Relaxed surfaces of ScAlO3 (Pnma)

Miller indices refer to the conventional cell with roughly a = 14.0 Å, b = 3.2 Å, c = 5.0 Å. A slab's termination, or an adsorbate's site, needn't be the most stable one. Unless it was free, the lattice is the bulk crystal's, which may come from another functional.

A (100) slab (8 Al, 24 O and 8 Sc atoms), relaxed in r2SCAN with the first 22 atoms held:
40
Lattice="3.2281 0 0 0 4.9817 0 0 0 41.3745" pbc="T T F"
O 2.421 2.996 12.898
O 0.807 1.985 14.459
Al 2.421 2.755 14.829
O 2.421 4.416 15.382
Sc 0.807 0.493 16.116
O 2.421 1.884 16.5
O 0.807 4.375 17.866
Sc 2.421 2.984 18.25
O 0.807 1.925 18.984
Al 0.807 0.264 19.537
O 2.421 4.476 19.907
O 0.807 0.506 21.467
Al 2.421 4.717 21.838
O 2.421 3.057 22.391
Sc 0.807 1.998 23.125
O 2.421 0.607 23.509
O 0.807 3.098 24.875
Sc 2.421 4.489 25.259
O 0.807 0.566 25.992
Al 0.807 2.226 26.546
O 2.421 2.996 26.916
O 0.807 1.985 28.476
O 0.807 0.375 7.486
Al 2.421 4.767 7.951
O 2.421 3.054 8.288
Sc 0.807 2.014 9.049
O 2.421 0.654 9.559
O 0.807 3.089 10.839
Sc 2.421 4.492 11.28
O 0.807 0.548 12.028
Al 0.807 2.225 12.524
Al 2.421 2.757 28.85
O 2.421 4.434 29.346
Sc 0.807 0.49 30.094
O 2.421 1.892 30.535
O 0.807 4.328 31.816
Sc 2.421 2.968 32.326
O 0.807 1.928 33.087
Al 0.807 0.215 33.424
O 2.421 4.607 33.888
